Relaxed structures: Cc Cu2GeSe3(010) on Fd-3m Si(100)

2 cells of Cu2GeSe3(010) on 6 of Si(100), with [101] along [011]; the film is strained by +4.3% and −2.2% in the plane and −1.4% along its normal. The learned potential PET-MAD placed the film on the substrate, for up to three pairs of terminations. DFT then relaxed up to 6 Å on each side of the interface, with the rest of the substrate held and the rest of the film rigid, and the same atoms of each slab alone.

The interface (32 Cu, 16 Ge, 12 H, 48 Se and 102 Si atoms), relaxed in r2SCAN+rVV10:
210
Lattice="7.6806 0 0 0 11.5209 0 0 0 60.48" pbc="T T F"
H 1.923 1.66 7.086
H 5.763 1.66 7.086
H 1.923 5.5 7.086
H 5.763 5.5 7.086
H 1.923 9.34 7.086
H 5.763 9.34 7.086
H 1.915 3.691 8.236
H 5.755 3.691 8.236
H 1.915 7.531 8.236
H 5.755 7.531 8.236
H 1.915 11.371 8.236
H 5.755 11.371 8.236
Si 1.92 2.223 8.46
Si 5.76 2.223 8.46
Si 1.92 6.063 8.46
Si 5.76 6.063 8.46
Si 1.92 9.904 8.46
Si 5.76 9.904 8.46
Si 3.839 1.896 9.751
Si 7.679 1.896 9.751
Si 3.839 5.736 9.751
Si 7.679 5.736 9.751
Si 3.839 9.576 9.751
Si 7.679 9.576 9.751
Si 0 3.818 11.108
Si 3.841 3.818 11.108
Si 0 7.658 11.108
Si 3.841 7.658 11.108
Si 0 11.498 11.108
Si 3.841 11.498 11.108
Si 1.92 0.002 12.464
Si 5.76 0.002 12.464
Si 1.92 3.842 12.464
Si 5.76 3.842 12.464
Si 1.92 7.683 12.464
Si 5.76 7.683 12.464
Si 1.92 1.92 13.818
Si 5.76 1.92 13.818
Si 1.92 5.76 13.818
Si 5.76 5.76 13.818
Si 1.92 9.601 13.818
Si 5.76 9.601 13.818
Si 0 1.92 15.176
Si 3.84 1.92 15.176
Si 0 5.76 15.176
Si 3.84 5.76 15.176
Si 0 9.601 15.176
Si 3.84 9.601 15.176
Si 0 0 16.534
Si 3.84 0 16.534
Si 0 3.84 16.534
Si 3.84 3.84 16.534
Si 0 7.681 16.534
Si 3.84 7.681 16.534
Si 1.92 0 17.892
Si 5.76 0 17.892
Si 1.92 3.84 17.892
Si 5.76 3.84 17.892
Si 1.92 7.681 17.892
Si 5.76 7.681 17.892
Si 1.92 1.92 19.249
Si 5.76 1.92 19.249
Si 1.92 5.76 19.249
Si 5.76 5.76 19.249
Si 1.92 9.601 19.249
Si 5.76 9.601 19.249
Si 0 1.92 20.607
Si 3.84 1.92 20.607
Si 0 5.76 20.607
Si 3.84 5.76 20.607
Si 0 9.601 20.607
Si 3.84 9.601 20.607
Si 0 0 21.965
Si 3.84 0 21.965
Si 0 3.84 21.965
Si 3.84 3.84 21.965
Si 0 7.681 21.965
Si 3.84 7.681 21.965
Si 1.92 0 23.323
Si 5.76 0 23.323
Si 1.92 3.84 23.323
Si 5.76 3.84 23.323
Si 1.92 7.681 23.323
Si 5.76 7.681 23.323
Si 1.92 1.92 24.68
Si 5.76 1.92 24.68
Si 1.92 5.76 24.68
Si 5.76 5.76 24.68
Si 1.92 9.601 24.68
Si 5.76 9.601 24.68
Si 0.001 1.941 25.938
Si 7.68 9.594 26.016
Si 3.84 1.914 26.067
Si 0.001 5.748 26.07
Si 3.837 5.791 26.094
Si 3.843 9.543 26.067
Si 0.002 0.064 27.247
Si 7.678 3.746 27.368
Si 3.815 3.851 27.433
Si 0.003 7.706 27.417
Si 3.848 11.47 27.386
Si 3.852 7.683 27.57
Si 1.864 -0.001 28.644
Si 5.828 0.045 28.655
Si 5.767 3.773 28.747
Si 1.881 3.704 28.792
Si 1.865 7.677 28.904
Si 5.836 7.708 28.933
Si 1.232 5.638 29.952
Si 6.481 5.658 29.957
Si 1.268 9.708 30.014
Si 6.518 9.75 29.995
Si 5.571 1.867 30.144
Si 2.03 1.754 30.202
Cu 3.865 0.801 31.395
Ge 7.583 1.451 31.501
Ge 3.891 7.254 31.776
Se 2.094 10.659 31.971
Se 5.886 10.825 31.996
Se 5.685 5.444 32.126
Se 2.065 5.469 32.11
Cu 0.027 6.506 32.64
Se 3.852 2.203 33.679
Se 0.029 2.341 33.713
Cu 1.975 3.681 33.844
Cu 5.743 3.643 33.922
Cu 2.132 9.478 34.027
Cu 5.745 9.579 33.965
Se 3.977 8.043 34.051
Se 0.078 8.314 34.056
Ge 3.978 0.95 35.719
Cu 7.665 0.996 35.718
Se 1.979 5.104 35.773
Se 5.755 5.198 35.758
Ge 0.157 6.656 35.769
Se 1.928 11.08 35.782
Cu 3.818 6.561 35.884
Se 5.833 11.012 35.851
Se 0.055 2.284 37.749
Se 3.896 8.045 37.749
Se 3.853 2.374 37.76
Cu 1.887 3.81 37.757
Ge 5.909 3.792 37.776
Se 0.013 8.134 37.76
Ge 2.068 9.553 37.776
Cu 5.728 9.57 37.757
Cu 0.056 0.89 39.696
Cu 3.895 0.888 39.65
Se 1.98 5.223 39.675
Se 5.818 5.224 39.673
Cu 0.054 6.648 39.65
Cu 3.896 6.65 39.696
Se 1.978 10.984 39.673
Se 5.821 10.983 39.675
Se 3.896 2.283 41.6
Se 0.01 2.376 41.586
Ge 2.068 3.791 41.571
Cu 5.728 3.811 41.591
Se 0.055 8.044 41.6
Se 3.85 8.137 41.586
Cu 1.888 9.571 41.591
Ge 5.909 9.552 41.571
Ge 0.148 0.912 43.584
Cu 3.808 0.93 43.566
Se 5.816 5.164 43.557
Se 1.933 5.254 43.569
Ge 3.988 6.672 43.584
Cu 7.648 6.69 43.566
Se 1.975 10.925 43.557
Se 5.773 11.015 43.569
Se 0.058 2.344 45.481
Se 3.901 2.343 45.483
Cu 1.974 3.768 45.459
Cu 5.816 3.77 45.505
Se 0.06 8.103 45.483
Se 3.898 8.104 45.481
Cu 1.976 9.53 45.505
Cu 5.815 9.529 45.459
Ge 3.988 0.911 47.379
Cu 7.648 0.93 47.4
Se 1.975 5.164 47.408
Se 5.771 5.257 47.395
Ge 0.148 6.671 47.379
Cu 3.808 6.691 47.4
Se 5.816 10.924 47.408
Se 1.93 11.017 47.395
Se 0.052 2.296 49.353
Se 3.868 2.368 49.379
Cu 1.894 3.812 49.393
Ge 5.911 3.819 49.4
Se 0.027 8.129 49.379
Se 3.892 8.056 49.353
Ge 2.071 9.58 49.4
Cu 5.734 9.572 49.393
Cu 3.921 0.934 51.335
Se 2.01 5.249 51.324
Se 5.809 5.268 51.272
Cu 0.081 6.694 51.335
Se 1.969 11.028 51.272
Se 5.851 11.009 51.324
Cu 0.052 1.017 51.389
Cu 3.892 6.778 51.389
Cu 5.842 3.325 52.588
Cu 2.002 9.086 52.588
Ge 1.974 3.35 52.69
Ge 5.815 9.111 52.69
Se 0.077 2.282 53.446
Se 3.894 2.258 53.359
Se 0.054 8.018 53.359
Se 3.917 8.043 53.446

The strained slab of Cc Cu2GeSe3(010) alone (32 Cu, 16 Ge and 48 Se atoms), relaxed in r2SCAN+rVV10:
96
Lattice="7.6806 0 0 0 11.5209 0 0 0 35.84" pbc="T T F"
Se 1.966 5.128 7.072
Se 5.805 10.888 7.073
Se 5.805 5.095 7.152
Se 1.965 10.855 7.153
Ge 0.037 0.437 7.821
Ge 3.878 6.198 7.821
Cu 3.894 0.405 7.882
Cu 0.054 6.165 7.882
Cu 1.985 3.848 9.104
Cu 5.825 9.608 9.104
Se 0.084 2.342 9.182
Se 3.877 2.337 9.22
Cu 5.816 3.756 9.159
Se 0.036 8.098 9.22
Se 3.924 8.102 9.183
Cu 1.975 9.517 9.159
Ge 3.987 0.9 11.102
Cu 7.657 0.892 11.099
Se 1.971 5.139 11.14
Se 5.779 5.22 11.109
Ge 0.147 6.66 11.102
Cu 3.817 6.652 11.1
Se 5.812 10.899 11.14
Se 1.939 10.98 11.11
Se 0.042 2.253 13.091
Se 3.84 2.343 13.103
Cu 1.875 3.779 13.1
Ge 5.896 3.761 13.118
Se 3.883 8.013 13.091
Se 0 8.103 13.103
Ge 2.055 9.521 13.118
Cu 5.715 9.539 13.1
Cu 0.043 0.858 15.039
Cu 3.882 0.857 14.993
Se 1.967 5.192 15.017
Se 5.805 5.193 15.015
Cu 0.041 6.617 14.993
Cu 3.883 6.619 15.039
Se 1.965 10.953 15.015
Se 5.808 10.952 15.017
Se 3.883 2.252 16.942
Se 7.678 2.345 16.929
Ge 2.055 3.76 16.914
Cu 5.715 3.779 16.934
Se 0.042 8.013 16.942
Se 3.837 8.105 16.929
Cu 1.875 9.54 16.934
Ge 5.896 9.52 16.914
Ge 0.135 0.881 18.927
Cu 3.795 0.899 18.908
Se 5.803 5.133 18.9
Se 1.92 5.223 18.911
Ge 3.975 6.641 18.927
Cu 7.635 6.659 18.908
Se 1.963 10.893 18.9
Se 5.76 10.983 18.911
Se 0.045 2.312 20.824
Se 3.888 2.311 20.826
Cu 1.962 3.737 20.801
Cu 5.803 3.738 20.847
Se 0.047 8.072 20.826
Se 3.885 8.073 20.824
Cu 1.963 9.499 20.847
Cu 5.802 9.497 20.801
Ge 3.976 0.88 22.722
Cu 7.635 0.899 22.742
Se 5.758 5.225 22.737
Ge 0.135 6.64 22.722
Cu 3.795 6.659 22.742
Se 1.917 10.986 22.737
Se 1.962 5.132 22.751
Se 5.803 10.893 22.751
Se 0.039 2.264 24.695
Se 3.855 2.337 24.721
Cu 1.881 3.78 24.736
Ge 5.898 3.788 24.743
Se 3.879 8.025 24.695
Se 0.014 8.098 24.721
Ge 2.058 9.549 24.743
Cu 5.721 9.541 24.736
Se 5.797 5.236 26.614
Se 1.956 10.997 26.614
Cu 3.908 0.903 26.678
Cu 0.039 0.986 26.732
Se 1.998 5.217 26.666
Cu 0.068 6.663 26.678
Cu 3.879 6.746 26.732
Se 5.838 10.978 26.666
Cu 5.829 3.294 27.931
Cu 1.989 9.055 27.931
Ge 1.962 3.319 28.033
Ge 5.802 9.08 28.033
Se 3.881 2.226 28.701
Se 0.041 7.987 28.701
Se 0.064 2.251 28.789
Se 3.904 8.011 28.789
